Relaxed surfaces of HgAl2Li2S5 (C2221)

Miller indices refer to the conventional cell with roughly a = 26.5 Å, b = 5.6 Å, c = 5.6 Å. A slab's termination, or an adsorbate's site, needn't be the most stable one. Unless it was free, the lattice is the bulk crystal's, which may come from another functional.

A (100) slab (4 Al, 2 Hg, 4 Li and 10 S atoms), relaxed in r2SCAN with the first 8 atoms held:
20
Lattice="5.3922 0 0 0 5.487 0 0 0 28.176" pbc="T T F"
S 1.348 1.233 11.342
S 4.044 4.254 11.342
Al 2.696 0 12.713
Hg 0 2.744 13.156
S 3.833 1.212 14.189
S 1.559 4.275 14.189
Li 0 0 15.615
Li 2.696 2.744 15.665
Li 2.696 0 7.713
S 4.375 1.311 8.487
S 1.017 4.176 8.487
Hg 2.696 2.744 9.523
Al 0 0 9.97
S 1.32 1.369 17.119
S 4.072 4.118 17.119
Al 2.696 0 18.37
Al 0 2.744 18.401
S 3.951 1.449 19.658
S 1.441 4.038 19.658
Li 0 0 20.594

A (100) slab (4 Al, 2 Hg, 4 Li and 10 S atoms), relaxed in r2SCAN with the first 8 atoms held:
20
Lattice="5.3922 0 0 0 5.487 0 0 0 26.801" pbc="T T F"
Al 2.696 2.744 11.287
Hg 0 0 11.731
S 1.559 1.532 12.764
S 3.833 3.955 12.764
Li 2.696 0 14.24
Li 0 2.744 14.189
S 4.068 1.362 15.696
S 1.324 4.125 15.696
S 0.959 1.484 7.102
S 4.433 4.003 7.102
Hg 2.696 0 7.621
Al 0 2.744 8.69
S 4.002 1.471 9.975
S 1.391 4.016 9.975
Al 0 0 16.925
Al 2.696 2.744 16.873
S 1.361 1.38 18.239
S 4.031 4.107 18.239
Li 2.696 0 19.564
Li 0 2.744 19.554

A (401) slab (24 Al, 12 Hg, 24 Li and 60 S atoms), relaxed in r2SCAN with the first 46 atoms held:
120
Lattice="10.9741 0 0 -2.7435 17.7406 0 0 0 27.049" pbc="T T F"
Hg 2.744 1.728 11.351
Hg 8.231 1.728 11.351
Hg 0 14.949 11.416
Hg 5.487 14.949 11.416
S 1.51 17.209 11.384
S 6.997 17.209 11.384
S 4.275 3.496 11.961
S 9.762 3.496 11.961
Li 2.744 5.359 11.967
Li 8.231 5.359 11.967
S 4.105 7.349 12.171
S 9.592 7.349 12.171
Al 2.744 9.179 12.438
Al 8.231 9.179 12.438
S -1.362 10.996 12.775
S 4.125 10.996 12.775
Li 2.744 12.997 12.911
Li 8.231 12.997 12.911
S -1.532 15.076 13.282
S 3.955 15.076 13.282
Al 2.744 16.94 13.287
Al 8.231 16.94 13.287
S 1.233 1.107 13.525
S 6.72 1.107 13.525
Al 0 3.014 13.762
Al 5.487 3.014 13.762
S 1.212 4.878 13.767
S 6.699 4.878 13.767
Li 0 6.958 14.139
Li 5.487 6.958 14.139
S 1.382 8.959 14.274
S 6.869 8.959 14.274
Al 0 10.776 14.611
Al 5.487 10.776 14.611
S 1.362 12.605 14.878
S 6.849 12.605 14.878
Li 0 14.596 15.082
Li 5.487 14.596 15.082
S 1.532 16.459 15.088
S 7.019 16.459 15.088
Hg 2.744 5.006 15.633
Hg 8.231 5.006 15.633
Hg 2.744 0.486 15.698
Hg 8.231 0.486 15.698
S 4.254 2.746 15.665
S 9.741 2.746 15.665
S 1.452 13.351 6.863
Hg 1.105 15.609 7.141
S 7.204 17.723 7.473
S 4.231 0.148 7.578
Li 2.744 2.042 7.825
Li 8.516 2.011 7.851
S 3.866 4.071 7.976
S 9.411 4.135 7.954
Hg 5.433 16.363 8.05
S 4.259 7.745 8.511
S 9.718 7.809 8.528
S 4.163 11.696 8.65
S -1.384 11.752 8.665
Al 3.104 5.879 8.774
Al 8.602 5.915 8.771
Li 2.951 9.743 8.761
Li 8.351 9.798 8.801
Al 2.586 13.146 8.76
S -1.49 15.482 9.124
S 3.69 15.391 9.266
S 6.753 1.487 9.422
Al 8.609 13.451 9.421
Al 2.638 17.47 9.435
S 1.156 1.553 9.509
Al 8.282 17.371 9.456
Li 5.468 3.642 9.696
Li -0.043 3.693 9.743
S 6.796 5.728 10.068
S 1.297 5.752 10.077
Al 0.029 7.642 10.384
Al 5.518 7.613 10.384
S 1.408 9.415 10.602
S 6.867 9.408 10.626
Li 5.329 11.327 10.645
Li -0.06 11.366 10.657
S 6.965 13.13 10.827
S 1.555 13.169 10.79
S 4.223 6.823 16.223
S 9.784 6.787 16.257
Li 2.586 8.623 16.407
Li 8.169 8.593 16.391
S -1.339 10.549 16.446
S 4.126 10.538 16.423
Al 2.774 12.328 16.662
Al 8.261 12.327 16.668
S -1.442 14.219 16.987
S 4.048 14.211 16.967
Li 2.703 16.27 17.305
Li 8.209 16.305 17.356
S 6.648 0.664 17.544
S 1.262 0.726 17.625
Al -0.107 2.484 17.615
Al 5.54 2.586 17.593
Al 5.868 6.505 17.628
S 0.943 4.563 17.781
S 6.743 4.475 17.925
Li 5.616 10.167 18.25
Al -0.161 6.804 18.288
Li 0.199 10.203 18.286
Al 0.37 14.063 18.279
Al 5.848 14.054 18.275
S 6.847 8.206 18.385
S 1.416 8.255 18.399
S 1.515 12.192 18.535
S 6.974 12.165 18.523
Hg 2.689 3.599 18.997
S 1.174 15.848 19.089
S 6.618 15.856 19.082
Li 3.02 0.224 19.202
Li 8.242 0.151 19.222
S 9.719 2.059 19.471
S 4.461 2.241 19.577
Hg 9.335 4.339 19.91
S 9.681 6.598 20.187

A (501) slab (24 Al, 12 Hg, 24 Li and 60 S atoms), relaxed in r2SCAN with the first 40 atoms held:
120
Lattice="5.487 0 0 0 38.9947 0 0 0 24.4397" pbc="T T F"
Hg 0 25.543 10.966
S 1.212 7.579 11.073
S 1.382 11.69 11.129
S 1.532 19.234 11.114
Al 0 1.881 11.219
S 1.233 3.803 11.246
Li 0 9.686 11.214
S 1.51 23.301 11.246
Li 0 29.22 11.179
S 1.362 31.221 11.163
Al 0 33.068 11.228
Al 0 5.725 11.272
Al 0 13.533 11.264
S 1.362 15.381 11.328
Li 0 17.382 11.313
Li 0 36.915 11.278
S 1.212 0.028 11.419
S 1.532 27.367 11.378
S 1.382 34.911 11.363
Hg 0 21.058 11.526
Hg 2.744 7.91 12.914
S 3.955 28.94 13.021
S 4.275 1.601 13.062
Li 2.744 11.587 13.127
S 4.105 13.587 13.111
S 4.125 33.052 13.077
S 4.254 5.667 13.194
Al 2.744 15.435 13.176
Li 2.744 19.282 13.226
Al 2.744 23.243 13.167
S 3.977 25.165 13.194
Al 2.744 27.087 13.22
Li 2.744 31.048 13.162
Al 2.744 34.894 13.212
S 4.275 9.734 13.325
S 4.125 17.278 13.311
S 4.105 36.742 13.276
Li 2.744 38.743 13.261
S 3.955 21.39 13.366
Hg 2.744 3.425 13.474
S 1.178 3.675 6.949
S 1.594 15.388 7.006
S 1.418 35.274 7.121
S 1.277 38.964 7.107
S 1.195 7.957 7.21
S 1.611 19.159 7.249
Hg 1.085 21.411 7.249
S 1.109 27.59 7.3
Li 0.024 5.997 7.384
S 1.54 11.613 7.45
Li 0.227 13.609 7.483
S 1.519 23.705 7.462
Li 5.467 25.516 7.463
S 1.476 31.313 7.495
Li 0.164 33.328 7.53
Al 0.388 37.011 7.729
Al 0.374 1.851 7.771
Al 0.385 9.801 7.934
Al 0.338 29.447 7.923
Hg 0.011 16.773 7.953
Hg 2.507 4.36 8.893
Li 2.688 7.853 9.09
Li 2.651 27.303 9.112
Li 2.632 15.501 9.166
Al 2.718 19.419 9.186
S 3.963 21.392 9.213
S 3.888 25.242 9.191
Li 2.633 34.986 9.197
S 4.261 36.811 9.189
S 4.257 1.938 9.283
S 4.069 9.856 9.265
Al 2.787 11.792 9.331
Al 2.766 23.301 9.286
S 4.03 29.422 9.258
Al 2.767 31.31 9.345
S 4.237 5.93 9.393
S 4.179 13.57 9.386
S 4.14 33.118 9.392
S 3.909 17.564 9.532
Hg 2.838 38.716 9.656
Hg 0.095 29.247 14.784
S 1.166 11.404 14.907
S 1.493 23.038 15.047
S 1.396 34.845 15.047
S 1.435 15.398 15.054
Al 0.043 17.176 15.109
Al 0.024 36.653 15.094
S 1.144 3.726 15.248
Al 0.022 5.667 15.154
S 1.22 7.576 15.227
S 1.325 19.112 15.175
S 1.513 27.03 15.157
Li 5.377 32.977 15.243
S 1.287 38.541 15.182
Li 5.395 1.666 15.328
Al 5.461 9.549 15.253
Li 5.375 13.467 15.274
Li 5.432 21.115 15.35
S 1.518 31.152 15.25
Hg 5.251 24.608 15.547
Hg 2.754 12.196 16.487
Al 3.128 19.167 16.506
Al 3.081 38.516 16.516
Al 3.118 27.117 16.669
Al 3.131 30.952 16.711
Li 2.908 34.635 16.91
S 4.219 36.65 16.945
Li 2.724 3.452 16.976
S 4.263 5.263 16.978
Li 2.971 15.36 16.957
S 4.283 17.356 16.99
S 3.852 1.378 17.14
Li 2.768 22.972 17.056
Hg 3.828 7.557 17.19
S 4.355 9.809 17.191
S 3.939 21.011 17.23
S 4.021 28.999 17.333
S 4.162 32.689 17.319
S 4.338 13.58 17.434
S 3.922 25.293 17.491
